Relaxed structures: Pnma Nb2C(100) on Fm-3m Ag(100)

6 cells of Nb2C(100) on 11 of Ag(100), with [010] along [01-2]; the film is strained by +1.9% and −2.1% in the plane and +0.1% along its normal. The learned potential PET-MAD placed the film on the substrate, for up to three pairs of terminations. DFT then relaxed up to 6 Å on each side of the interface, with the rest of the substrate held and the rest of the film rigid, and the same atoms of each slab alone.

The interface (66 Ag, 36 C and 72 Nb atoms), relaxed in r2SCAN+rVV10:
174
Lattice="2.8869 8.6606 0 -8.6606 5.7737 0 0 0 40.32" pbc="T T F"
Ag -1.446 1.445 6.504
Ag -4.333 4.332 6.504
Ag -1.446 4.332 6.504
Ag 1.441 4.332 6.504
Ag -7.22 7.219 6.504
Ag -4.333 7.219 6.504
Ag -1.446 7.219 6.504
Ag 1.441 7.219 6.504
Ag -4.333 10.106 6.504
Ag -1.446 10.106 6.504
Ag -4.333 12.993 6.504
Ag -2.889 2.887 8.511
Ag -0.002 2.887 8.511
Ag -5.776 5.774 8.511
Ag -2.889 5.774 8.511
Ag -0.002 5.774 8.511
Ag -5.775 8.661 8.511
Ag -2.889 8.66 8.511
Ag -0.002 8.661 8.511
Ag 2.885 8.66 8.511
Ag -5.776 11.547 8.511
Ag -2.889 11.547 8.511
Ag -1.443 1.445 10.557
Ag -4.33 4.332 10.557
Ag -1.443 4.332 10.557
Ag 1.444 4.332 10.557
Ag -7.217 7.219 10.557
Ag -4.33 7.219 10.557
Ag -1.443 7.219 10.557
Ag 1.444 7.219 10.557
Ag -4.33 10.106 10.557
Ag -1.443 10.106 10.557
Ag -4.33 12.993 10.557
Ag -0.007 0.006 12.605
Ag -2.85 2.893 12.589
Ag 0.028 2.914 12.613
Ag -5.8 5.762 12.609
Ag -2.866 5.781 12.584
Ag 0.015 5.801 12.636
Ag -5.776 8.644 12.637
Ag -2.892 8.66 12.598
Ag 0.019 8.663 12.626
Ag -5.798 11.52 12.61
Ag -2.908 11.535 12.583
Ag -4.329 4.313 14.551
Ag -4.302 7.16 14.608
Ag -1.446 10.124 14.57
Ag -4.397 12.893 14.624
Ag -1.356 1.547 14.667
Ag -1.408 4.422 14.653
Ag -7.278 7.142 14.694
Ag -1.488 7.269 14.699
Ag 1.488 7.272 14.678
Ag -7.215 10.08 14.707
Ag -4.306 10.065 14.685
Ag -2.87 3.113 16.544
Ag -5.856 5.507 16.502
Ag -5.725 8.506 16.512
Ag 0.032 8.863 16.486
Ag 0.012 5.862 16.622
Ag -2.766 11.31 16.733
Ag -5.806 11.57 16.746
Ag -3.092 5.887 16.876
Ag 0.072 2.915 16.992
Ag -2.847 8.591 17.007
Ag 2.735 8.732 17.316
Nb -3.968 12.61 18.839
Nb -2.179 1.891 18.884
Nb -1.232 4.779 18.881
Nb -5.851 6.828 18.869
Nb -0.237 7.661 18.902
Nb -4.879 9.709 18.857
C -2.944 3.784 19.522
C -7.581 5.751 19.52
C -1.962 6.674 19.52
C -6.598 8.632 19.522
C -5.671 11.518 19.491
C -0.983 9.554 19.553
Nb 0.328 1.778 20.313
Nb 1.298 4.648 20.325
Nb -3.64 5.67 20.331
Nb 2.264 7.537 20.349
Nb -2.68 8.554 20.324
Nb -1.735 11.438 20.317
Nb -1.645 3.71 21.49
Nb -6.446 5.179 21.473
Nb -0.673 6.598 21.487
Nb -5.485 8.064 21.477
Nb 0.287 9.492 21.495
Nb -4.524 10.946 21.467
C -0.856 1.881 22.285
C 0.101 4.767 22.283
C -4.719 6.197 22.282
C 1.064 7.655 22.291
C -3.756 9.085 22.281
C -2.799 11.972 22.275
Nb 0.825 2.943 23.15
Nb -4.008 4.35 23.148
Nb -2.081 10.128 23.148
Nb 1.787 5.826 23.152
Nb -3.041 7.238 23.151
Nb 2.752 8.717 23.155
Nb -1.998 2.229 24.175
Nb -1.036 5.116 24.175
Nb -5.847 6.559 24.175
Nb -0.073 8.003 24.175
Nb -4.885 9.446 24.175
Nb -3.923 12.333 24.175
C -0.302 3.283 25.038
C -5.114 4.727 25.038
C 0.66 6.17 25.038
C -4.152 7.613 25.038
C 1.622 9.057 25.038
C -3.189 10.5 25.038
Nb 0.433 1.446 25.909
Nb 1.396 4.333 25.909
Nb -3.416 5.776 25.909
Nb 2.358 7.22 25.909
Nb -2.454 8.663 25.909
Nb -1.491 11.55 25.909
Nb -1.488 3.614 26.923
Nb -6.3 5.057 26.923
Nb -0.526 6.5 26.923
Nb -5.337 7.944 26.923
Nb 0.436 9.387 26.923
Nb -4.375 10.831 26.923
C -3.186 2.559 27.796
C -2.224 5.446 27.796
C -7.035 6.889 27.796
C -1.261 8.333 27.796
C -6.073 9.776 27.796
C -5.111 12.663 27.796
Nb -0.071 0.056 28.659
Nb 0.891 2.943 28.659
Nb -3.92 4.387 28.659
Nb 1.854 5.83 28.659
Nb -2.958 7.274 28.659
Nb -1.996 10.16 28.659
Nb -2.043 2.177 29.671
Nb -1.08 5.064 29.671
Nb -5.892 6.507 29.671
Nb -0.118 7.951 29.671
Nb -4.93 9.394 29.671
Nb -3.967 12.281 29.671
C -2.768 4.015 30.506
C -7.579 5.458 30.506
C -1.805 6.902 30.506
C -6.617 8.345 30.506
C -0.843 9.789 30.506
C -5.655 11.232 30.506
Nb 0.326 1.531 31.332
Nb 1.288 4.417 31.332
Nb -3.523 5.861 31.332
Nb 2.25 7.304 31.332
Nb -2.561 8.748 31.332
Nb -1.599 11.635 31.332
Nb -1.652 3.699 32.428
Nb -6.463 5.142 32.428
Nb -0.69 6.585 32.428
Nb -5.501 8.029 32.428
Nb 0.273 9.472 32.428
Nb -4.539 10.916 32.428
C -0.922 1.859 33.289
C 0.041 4.746 33.289
C -4.771 6.189 33.289
C 1.003 7.633 33.289
C -3.808 9.076 33.289
C -2.846 11.963 33.289
Nb 0.778 2.903 33.859
Nb -4.034 4.346 33.859
Nb 1.74 5.79 33.859
Nb -3.071 7.233 33.859
Nb 2.702 8.676 33.859
Nb -2.109 10.12 33.859

The strained slab of Pnma Nb2C(100) alone (36 C and 72 Nb atoms), relaxed in r2SCAN+rVV10:
108
Lattice="2.8869 8.6606 0 -8.6606 5.7737 0 0 0 28" pbc="T T F"
Nb -2.121 2.181 6.468
Nb -1.159 5.068 6.468
Nb -5.973 6.505 6.468
Nb -0.197 7.955 6.468
Nb -5.01 9.391 6.469
Nb -4.048 12.279 6.469
C -2.869 4.037 7.067
C -7.683 5.474 7.067
C -1.907 6.923 7.067
C -6.72 8.361 7.067
C -0.945 9.81 7.067
C -5.758 11.248 7.067
Nb 0.273 1.539 7.944
Nb 1.235 4.426 7.944
Nb -3.575 5.874 7.944
Nb 2.197 7.313 7.944
Nb -2.612 8.761 7.945
Nb -1.65 11.648 7.945
Nb -1.641 3.727 9.049
Nb -6.452 5.17 9.049
Nb -0.678 6.613 9.049
Nb -5.49 8.057 9.049
Nb 0.284 9.5 9.049
Nb -4.527 10.944 9.049
C -0.878 1.88 9.877
C 0.085 4.767 9.877
C -4.726 6.21 9.877
C 1.047 7.653 9.877
C -3.764 9.097 9.878
C -2.802 11.984 9.878
Nb 0.811 2.931 10.738
Nb -4 4.375 10.738
Nb 1.773 5.818 10.738
Nb -3.038 7.262 10.738
Nb 2.735 8.705 10.738
Nb -2.076 10.149 10.738
Nb -2.005 2.233 11.759
Nb -1.043 5.12 11.759
Nb -5.854 6.563 11.759
Nb -0.08 8.006 11.759
Nb -4.892 9.45 11.759
Nb -3.93 12.337 11.759
C -0.309 3.287 12.623
C -5.121 4.73 12.623
C 0.653 6.174 12.623
C -4.158 7.617 12.623
C 1.615 9.061 12.623
C -3.196 10.504 12.623
Nb 0.426 1.45 13.494
Nb 1.389 4.337 13.494
Nb -3.423 5.78 13.494
Nb 2.351 7.223 13.494
Nb -2.46 8.667 13.494
Nb -1.498 11.554 13.494
Nb -1.495 3.617 14.507
Nb -6.307 5.061 14.507
Nb -0.533 6.504 14.507
Nb -5.344 7.948 14.507
Nb 0.43 9.391 14.507
Nb -4.382 10.835 14.507
C -3.193 2.563 15.38
C -2.231 5.45 15.38
C -7.042 6.893 15.38
C -1.268 8.336 15.38
C -6.08 9.78 15.38
C -5.117 12.667 15.38
Nb -0.078 0.06 16.243
Nb 0.884 2.947 16.243
Nb -3.927 4.39 16.243
Nb 1.847 5.834 16.243
Nb -2.965 7.277 16.243
Nb -2.002 10.164 16.243
Nb -2.05 2.181 17.255
Nb -1.087 5.067 17.255
Nb -5.899 6.511 17.255
Nb -0.125 7.954 17.255
Nb -4.936 9.398 17.255
Nb -3.974 12.285 17.255
C -2.775 4.019 18.09
C -7.586 5.462 18.09
C -1.812 6.906 18.09
C -6.624 8.349 18.09
C -0.85 9.792 18.09
C -5.662 11.236 18.09
Nb 0.319 1.534 18.916
Nb 1.281 4.421 18.916
Nb -3.53 5.865 18.916
Nb 2.243 7.308 18.916
Nb -2.568 8.752 18.916
Nb -1.606 11.638 18.916
Nb -1.659 3.702 20.012
Nb -6.47 5.146 20.012
Nb -0.697 6.589 20.012
Nb -5.508 8.033 20.012
Nb 0.266 9.476 20.012
Nb -4.546 10.919 20.012
C -0.928 1.863 20.874
C 0.034 4.75 20.874
C -4.778 6.193 20.874
C 0.996 7.637 20.874
C -3.815 9.08 20.874
C -2.853 11.967 20.874
Nb 0.771 2.906 21.444
Nb -4.041 4.35 21.444
Nb 1.733 5.793 21.444
Nb -3.078 7.237 21.444
Nb 2.695 8.68 21.444
Nb -2.116 10.124 21.444

The interface (66 Ag, 36 C and 72 Nb atoms), relaxed in r2SCAN+rVV10:
174
Lattice="2.8869 8.6606 0 -8.6606 5.7737 0 0 0 40.32" pbc="T T F"
Ag -1.446 1.445 6.509
Ag -4.333 4.332 6.509
Ag -1.446 4.332 6.509
Ag 1.441 4.332 6.509
Ag -7.22 7.219 6.509
Ag -4.333 7.219 6.509
Ag -1.446 7.219 6.509
Ag 1.441 7.219 6.509
Ag -4.333 10.106 6.509
Ag -1.446 10.106 6.509
Ag -4.333 12.993 6.509
Ag -2.889 2.887 8.517
Ag -0.002 2.887 8.517
Ag -5.776 5.774 8.517
Ag -2.889 5.774 8.517
Ag -0.002 5.774 8.517
Ag -5.775 8.661 8.517
Ag -2.889 8.66 8.517
Ag -0.002 8.661 8.517
Ag 2.885 8.66 8.517
Ag -5.776 11.547 8.517
Ag -2.889 11.547 8.517
Ag -1.443 1.445 10.562
Ag -4.33 4.332 10.562
Ag -1.443 4.332 10.562
Ag 1.444 4.332 10.562
Ag -7.217 7.219 10.562
Ag -4.33 7.219 10.562
Ag -1.443 7.219 10.562
Ag 1.444 7.219 10.562
Ag -4.33 10.106 10.562
Ag -1.443 10.106 10.562
Ag -4.33 12.993 10.562
Ag -2.89 2.87 12.642
Ag -0.002 2.887 12.606
Ag -8.642 5.784 12.594
Ag -5.764 5.801 12.642
Ag -2.91 5.75 12.612
Ag -0.021 5.765 12.595
Ag -5.755 8.667 12.63
Ag -2.891 8.666 12.61
Ag -0.023 8.654 12.621
Ag -5.742 11.556 12.592
Ag -2.86 11.576 12.618
Ag -1.405 1.397 14.631
Ag 1.445 4.347 14.583
Ag -1.514 7.13 14.642
Ag 1.451 7.203 14.557
Ag -4.329 4.322 14.706
Ag -1.434 4.298 14.672
Ag -7.252 7.266 14.698
Ag -4.285 7.273 14.68
Ag -1.504 10.04 14.698
Ag -4.25 10.213 14.664
Ag -4.306 13.073 14.666
Ag -2.846 2.77 16.523
Ag -0.052 8.422 16.497
Ag -5.715 8.858 16.497
Ag -5.769 5.852 16.618
Ag -5.79 11.781 16.584
Ag 0.079 5.553 16.687
Ag -2.938 5.83 16.791
Ag -0.177 0.128 16.917
Ag -2.841 11.562 16.941
Ag 0.063 2.83 16.975
Ag -2.984 8.736 17.29
Nb -0.978 6.871 18.846
Nb -1.909 3.97 18.854
Nb -6.945 4.735 18.892
Nb -5.958 7.622 18.905
Nb 0.006 9.749 18.864
Nb -5.009 10.51 18.893
C -3.637 2.905 19.487
C -2.705 5.791 19.457
C -7.689 6.639 19.502
C -1.73 8.681 19.485
C -6.715 9.525 19.529
C -5.788 12.413 19.489
Nb 0.249 2.744 20.317
Nb -4.38 4.712 20.307
Nb 1.205 5.63 20.327
Nb -3.426 7.599 20.319
Nb 2.176 8.518 20.326
Nb -2.464 10.501 20.288
Nb -2.609 2.421 21.482
Nb -1.646 5.309 21.473
Nb -6.549 6.436 21.497
Nb -0.68 8.197 21.478
Nb -5.59 9.322 21.505
Nb -4.631 12.209 21.499
C -3.4 4.272 22.266
C -2.434 7.158 22.269
C -7.359 8.303 22.275
C -1.474 10.046 22.263
C -6.402 11.191 22.272
C -5.434 14.076 22.273
Nb -0.381 1.502 23.124
Nb 0.571 4.389 23.12
Nb -4.154 6.091 23.116
Nb 1.54 7.277 23.124
Nb -3.187 8.98 23.117
Nb -2.232 11.864 23.113
Nb -2.269 3.794 24.168
Nb -7.081 5.237 24.168
Nb -1.307 6.68 24.168
Nb -6.118 8.124 24.168
Nb -0.345 9.567 24.168
Nb -5.156 11.011 24.168
C -1.531 1.962 25.038
C -0.568 4.849 25.038
C -5.38 6.292 25.038
C 0.394 7.736 25.038
C -4.418 9.179 25.038
C -3.455 12.066 25.038
Nb 0.164 3.018 25.901
Nb -4.648 4.462 25.901
Nb 1.126 5.905 25.901
Nb -3.686 7.349 25.901
Nb 2.088 8.792 25.901
Nb -2.723 10.236 25.901
Nb -2.672 2.351 26.898
Nb -1.709 5.238 26.898
Nb -6.521 6.681 26.898
Nb -0.747 8.125 26.898
Nb -5.559 9.568 26.898
Nb -4.596 12.455 26.898
C -0.976 3.405 27.762
C -5.787 4.849 27.762
C -0.014 6.292 27.762
C -4.825 7.736 27.762
C 0.949 9.179 27.762
C -3.863 10.622 27.762
Nb -0.24 1.568 28.633
Nb 0.722 4.455 28.633
Nb -4.089 5.898 28.633
Nb 1.684 7.342 28.633
Nb -3.127 8.785 28.633
Nb -2.165 11.672 28.633
Nb -2.164 3.733 29.651
Nb -6.975 5.176 29.651
Nb -1.202 6.619 29.651
Nb -6.013 8.063 29.651
Nb -0.239 9.506 29.651
Nb -5.051 10.95 29.651
C -3.855 2.681 30.516
C -2.892 5.568 30.516
C -7.704 7.012 30.516
C -1.93 8.455 30.516
C -6.742 9.899 30.516
C -5.779 12.785 30.516
Nb 0.162 3.094 31.306
Nb -4.649 4.537 31.306
Nb 1.124 5.981 31.306
Nb -3.687 7.424 31.306
Nb 2.087 8.868 31.306
Nb -2.725 10.311 31.306
Nb -2.79 2.332 32.401
Nb -1.828 5.219 32.401
Nb -6.639 6.662 32.401
Nb -0.866 8.106 32.401
Nb -5.677 9.549 32.401
Nb -4.715 12.436 32.401
C -3.489 4.184 33.269
C -8.3 5.627 33.269
C -2.526 7.07 33.269
C -7.338 8.514 33.269
C -1.564 9.957 33.269
C -6.376 11.401 33.269
Nb -0.383 1.716 33.846
Nb 0.58 4.603 33.846
Nb -4.232 6.046 33.846
Nb 1.542 7.489 33.846
Nb -3.269 8.933 33.846
Nb -2.307 11.82 33.846

The strained slab of Pnma Nb2C(100) alone (36 C and 72 Nb atoms), relaxed in r2SCAN+rVV10:
108
Lattice="2.8869 8.6606 0 -8.6606 5.7737 0 0 0 28" pbc="T T F"
Nb -2.082 3.631 6.498
Nb -6.894 5.075 6.498
Nb -1.12 6.518 6.498
Nb -5.931 7.962 6.498
Nb -0.158 9.405 6.498
Nb -4.969 10.849 6.498
C -3.791 2.605 7.076
C -2.829 5.492 7.076
C -7.64 6.936 7.076
C -1.866 8.379 7.076
C -6.678 9.822 7.076
C -5.715 12.709 7.076
Nb 0.326 3.015 7.971
Nb -4.485 4.459 7.971
Nb 1.288 5.902 7.971
Nb -3.523 7.346 7.971
Nb 2.251 8.789 7.971
Nb -2.561 10.233 7.971
Nb -2.65 2.26 9.063
Nb -1.687 5.146 9.063
Nb -6.499 6.59 9.063
Nb -0.725 8.033 9.063
Nb -5.537 9.477 9.063
Nb -4.574 12.363 9.063
C -3.439 4.113 9.876
C -8.25 5.556 9.876
C -2.477 7 9.876
C -7.288 8.443 9.876
C -1.514 9.887 9.876
C -6.326 11.33 9.876
Nb -0.324 1.621 10.736
Nb 0.638 4.508 10.736
Nb -4.173 5.951 10.736
Nb 1.601 7.395 10.736
Nb -3.211 8.838 10.736
Nb -2.248 11.725 10.736
Nb -2.251 3.788 11.767
Nb -7.063 5.231 11.767
Nb -1.289 6.675 11.767
Nb -6.101 8.118 11.767
Nb -0.327 9.562 11.767
Nb -5.138 11.005 11.767
C -1.513 1.956 12.637
C -0.551 4.843 12.637
C -5.362 6.286 12.637
C 0.412 7.73 12.637
C -4.4 9.173 12.637
C -3.438 12.06 12.637
Nb 0.181 3.013 13.499
Nb -4.63 4.456 13.499
Nb 1.144 5.9 13.499
Nb -3.668 7.343 13.499
Nb 2.106 8.786 13.499
Nb -2.705 10.23 13.499
Nb -2.654 2.346 14.497
Nb -1.692 5.232 14.497
Nb -6.503 6.676 14.497
Nb -0.729 8.119 14.497
Nb -5.541 9.563 14.497
Nb -4.579 12.45 14.497
C -0.958 3.4 15.36
C -5.77 4.843 15.36
C 0.004 6.287 15.36
C -4.807 7.73 15.36
C 0.966 9.174 15.36
C -3.845 10.617 15.36
Nb -0.223 1.562 16.232
Nb 0.74 4.449 16.232
Nb -4.072 5.893 16.232
Nb 1.702 7.336 16.232
Nb -3.109 8.78 16.232
Nb -2.147 11.667 16.232
Nb -2.146 3.727 17.25
Nb -6.958 5.17 17.25
Nb -1.184 6.614 17.25
Nb -5.995 8.057 17.25
Nb -0.222 9.501 17.25
Nb -5.033 10.944 17.25
C -3.837 2.676 18.115
C -2.875 5.563 18.115
C -7.686 7.006 18.115
C -1.912 8.449 18.115
C -6.724 9.893 18.115
C -5.762 12.78 18.115
Nb 0.18 3.088 18.905
Nb -4.632 4.532 18.905
Nb 1.142 5.975 18.905
Nb -3.669 7.419 18.905
Nb 2.104 8.862 18.905
Nb -2.707 10.306 18.905
Nb -2.772 2.326 19.999
Nb -1.81 5.213 19.999
Nb -6.621 6.657 19.999
Nb -0.848 8.1 19.999
Nb -5.659 9.544 19.999
Nb -4.697 12.43 19.999
C -3.471 4.178 20.868
C -8.283 5.621 20.868
C -2.509 7.065 20.868
C -7.32 8.508 20.868
C -1.546 9.952 20.868
C -6.358 11.395 20.868
Nb -0.365 1.71 21.444
Nb 0.597 4.597 21.444
Nb -4.214 6.04 21.444
Nb 1.56 7.484 21.444
Nb -3.252 8.927 21.444
Nb -2.289 11.814 21.444
